Relaxed surfaces of Zr4V4Ni3Ru (Pm)

Miller indices refer to the conventional cell with roughly a = 5.1 Å, b = 8.2 Å, c = 5.1 Å, beta = 120.0°. A slab's termination, or an adsorbate's site, needn't be the most stable one. Unless it was free, the lattice is the bulk crystal's, which may come from another functional.

A (001) slab (6 Ni, 2 Ru, 8 V and 8 Zr atoms, net moment 0.2 μB), relaxed in RPBE with the first 12 atoms held:
24
Lattice="5.123 0 0 0 8.2819 0 0 0 22.5873" pbc="T T F"
Zr 2.629 2.54 6.319
Zr 2.629 5.742 6.319
Ni 5.054 4.141 6.405
V 1.097 0 6.969
Ru 3.593 0 7.076
V 0.009 2.091 7.781
V 0.009 6.191 7.781
Ni 1.316 4.141 8.539
V 3.818 4.141 8.58
Ni 0.01 0 9.302
Zr 2.596 1.551 9.275
Zr 2.596 6.731 9.275
Ni 2.592 4.141 10.73
Zr 0.079 2.571 10.791
Zr 0.079 5.711 10.791
Ru 1.288 0 11.583
V 3.914 0 11.581
V 2.621 2.118 12.315
V 2.621 6.164 12.315
Ni 4.196 4.141 12.846
V 1.611 4.141 13.113
Zr 0.042 1.629 13.738
Zr 0.042 6.653 13.738
Ni 2.792 0 13.766

A (001) slab (6 Ni, 2 Ru, 8 V and 8 Zr atoms, net moment 0.2 μB), relaxed in RPBE with the first 12 atoms held:
24
Lattice="5.123 0 0 0 8.2819 0 0 0 22.5873" pbc="T T F"
Ni 2.795 0 6.339
Zr 0.048 1.615 6.356
Zr 0.048 6.666 6.356
V 1.602 4.141 6.951
Ni 4.189 4.141 7.21
V 2.62 2.113 7.77
V 2.62 6.169 7.77
Ru 1.317 0 8.543
V 3.929 0 8.541
Zr 0.06 2.583 9.287
Ni 2.604 4.141 9.302
Zr 0.06 5.699 9.287
Ni 0.006 0 10.773
Zr 2.567 1.55 10.811
Zr 2.567 6.732 10.811
V 3.853 4.141 11.521
Ni 1.378 4.141 11.563
V 0.014 2.09 12.307
V 0.014 6.192 12.307
Ru 3.572 0 12.998
V 1.07 0 13.118
Ni 5.084 4.141 13.686
Zr 2.641 2.535 13.768
Zr 2.641 5.747 13.768

A (001) slab with CO added as an adsorbate (1 C, 12 Ni, 1 O, 4 Ru, 16 V and 16 Zr atoms, net moment 0.3 μB), relaxed in RPBE with the first 24 atoms held:
50
Lattice="5.123 8.2819 0 -5.123 8.2819 0 0 0 22.5873" pbc="T T F"
Zr -2.494 5.742 6.319
Zr 2.629 5.742 6.319
Zr -2.494 10.822 6.319
Zr 2.629 10.822 6.319
Ni -0.069 4.141 6.405
Ni -0.069 12.423 6.405
V -4.026 8.282 6.969
V 1.097 8.282 6.969
Ru -1.529 8.282 7.076
Ru 3.593 8.282 7.076
V 0.009 2.091 7.781
V 0.009 6.191 7.781
V 0.009 10.373 7.781
V 0.009 14.473 7.781
Ni 1.316 4.141 8.539
Ni 1.316 12.423 8.539
V -1.305 4.141 8.58
V -1.305 12.423 8.58
Zr -2.527 6.731 9.275
Zr 2.596 6.731 9.275
Ni -5.113 8.282 9.302
Ni 0.01 8.282 9.302
Zr -2.527 9.833 9.275
Zr 2.596 9.833 9.275
Ni -2.523 4.138 10.726
Ni -2.55 12.421 10.748
Zr 0.077 2.569 10.816
Zr 0.074 5.693 10.843
Zr 0.068 10.849 10.762
Zr 0.087 13.996 10.767
Ru -3.833 8.28 11.599
V -1.209 8.274 11.576
Ru 1.269 8.292 11.586
V 3.935 8.292 11.573
V 2.642 6.237 12.236
V -2.518 6.193 12.32
V 2.603 10.341 12.279
V -2.495 10.354 12.298
Ni -0.964 12.421 12.812
Ni -1.066 4.1 12.861
V 1.54 12.446 13.08
V 1.692 4.234 13.232
Zr 0 9.95 13.738
Zr 0.001 14.885 13.737
Zr 0.044 1.668 13.836
Zr 0.095 6.652 13.817
Ni -2.284 8.282 13.785
Ni 2.782 8.271 13.76
C 0.035 3.777 14.394
O 0.642 4.848 14.95

A (001) slab with CO added as an adsorbate (1 C, 12 Ni, 1 O, 4 Ru, 16 V and 16 Zr atoms, net moment 0.4 μB), relaxed in RPBE with the first 24 atoms held:
50
Lattice="5.123 8.2819 0 -5.123 8.2819 0 0 0 22.5873" pbc="T T F"
Zr -2.494 5.742 6.319
Zr 2.629 5.742 6.319
Zr -2.494 10.822 6.319
Zr 2.629 10.822 6.319
Ni -0.069 4.141 6.405
Ni -0.069 12.423 6.405
V -4.026 8.282 6.969
V 1.097 8.282 6.969
Ru -1.529 8.282 7.076
Ru 3.593 8.282 7.076
V 0.009 2.091 7.781
V 0.009 6.191 7.781
V 0.009 10.373 7.781
V 0.009 14.473 7.781
Ni 1.316 4.141 8.539
Ni 1.316 12.423 8.539
V -1.305 4.141 8.58
V -1.305 12.423 8.58
Zr -2.527 6.731 9.275
Zr 2.596 6.731 9.275
Ni -5.113 8.282 9.302
Ni 0.01 8.282 9.302
Zr -2.527 9.833 9.275
Zr 2.596 9.833 9.275
Ni -2.534 4.133 10.732
Ni 2.58 4.178 10.739
Zr 0.071 2.564 10.824
Zr 0.082 5.706 10.816
Zr 0.098 10.844 10.764
Zr 0.077 13.986 10.781
Ru -3.835 8.254 11.566
V -1.222 8.273 11.57
Ru 1.274 8.29 11.608
V 3.917 8.293 11.596
V -2.493 10.449 12.223
V -2.506 6.201 12.331
V 2.614 6.192 12.317
V 2.598 10.382 12.344
Ni -0.944 4.159 12.816
Ni -0.927 12.508 12.759
V 1.577 12.402 13.102
V 1.554 4.065 13.352
Zr 0.011 6.725 13.744
Zr -0.105 9.977 13.745
Zr 0.09 1.613 13.843
Ni 2.806 8.254 13.788
Ni -2.466 8.432 13.801
Zr 0.043 14.953 13.753
C -2.726 10.394 14.186
O 1.62 2.85 15.037

A (001) slab with CO added as an adsorbate (1 C, 12 Ni, 1 O, 4 Ru, 16 V and 16 Zr atoms, net moment 1.5 μB), relaxed in RPBE with the first 24 atoms held:
50
Lattice="5.123 8.2819 0 -5.123 8.2819 0 0 0 22.5873" pbc="T T F"
Ni -2.328 8.282 6.339
Ni 2.795 8.282 6.339
Zr 0.048 1.615 6.356
Zr 0.048 6.666 6.356
Zr 0.048 9.897 6.356
Zr 0.048 14.948 6.356
V 1.602 4.141 6.951
V 1.602 12.423 6.951
Ni -0.934 4.141 7.21
Ni -0.934 12.423 7.21
V -2.503 6.169 7.77
V 2.62 6.169 7.77
V -2.503 10.395 7.77
V 2.62 10.395 7.77
Ru -3.806 8.282 8.543
V -1.194 8.282 8.541
Ru 1.317 8.282 8.543
V 3.929 8.282 8.541
Zr 0.06 2.583 9.287
Ni -2.519 4.141 9.302
Zr 0.06 5.699 9.287
Zr 0.06 10.865 9.287
Ni -2.519 12.423 9.302
Zr 0.06 13.981 9.287
Zr -2.557 6.739 10.822
Zr 2.576 6.74 10.826
Ni 0.028 8.287 10.778
Zr -2.524 9.824 10.825
Zr 2.549 9.839 10.823
Ni 0.011 16.524 10.785
V -1.346 4.169 11.475
Ni 1.364 4.172 11.531
V -1.316 12.417 11.555
Ni 1.325 12.414 11.573
V 0.051 2.076 12.069
V -0.01 6.148 12.341
V -0.002 14.486 12.327
V -0.016 10.339 12.391
Ru -1.495 8.249 12.97
V 1.136 8.288 13.117
Ru 3.653 8.28 13.066
V -3.927 8.349 13.275
Ni -0.054 4.033 13.629
Ni -0.143 12.448 13.705
Zr -2.517 5.732 13.759
Zr 2.65 5.796 13.796
Zr 2.767 10.786 13.798
Zr -2.786 10.833 13.858
C -0.12 1.717 14.074
O -4.251 9.488 14.914
